Orthorhombic Ti3Sn5 from first principles

Ti3Sn5 was modelled from Ti3In5 (Pmmm; itself a constructed crystal) by replacing In by Sn.

PBEsol: plane-wave DFT (GPAW), gave the structure
PET-OMat-S: machine-learned potential, relaxed for itself
r2SCAN: meta-GGA DFT (VASP), at the PBEsol geometry

Computing times, on virtual CPUs of a shared Intel Xeon server
Method | k-points | One run
PBEsol (GPAW) | 9×9×5 | 1.9 min on 8 CPUs
r2SCAN (VASP) | 9×9×5 | not given
PET-OMat-S | n/a | under 1 s on 1 CPU
One run is the wall time to compute the 8-atom cell from scratch, at fixed geometry with those k-points, plus any analysis of its bands, orbitals and charges, which differs between methods.

The cell's proportions changed by 29% as it relaxed. The density of states is a broadened average over interpolated bands, and can be 20% or more from the value at the Fermi level itself.

Orthorhombic, Pmmm (No. 47), with a = 3.971 Å, b = 4.028 Å, c = 10.272 Å
Ti 1a (0, 0, 0), 2r (0, 1/2, 0.2785)
Sn 1c (0, 0, 1/2), 1f (1/2, 1/2, 0), 1h (1/2, 1/2, 1/2), 2s (1/2, 0, 0.2172)

At 0 K, PET-OMat-S finds it unstable, with imaginary vibration in a supercell of 32 atoms (down to 30i cm⁻¹).

Formation energy (eV/atom): PBEsol gives −0.186, PET-OMat-S gives −0.104
Volume per atom (Å³): PBEsol gives 20.53, PET-OMat-S gives 21.60
Bulk modulus (GPa): PET-OMat-S gives 82
Density of states at E_F (states/eV per atom): PBEsol gives 0.64, r2SCAN gives 0.57

It has no band gap in PBEsol, and the states at the Fermi level are mainly Ti d.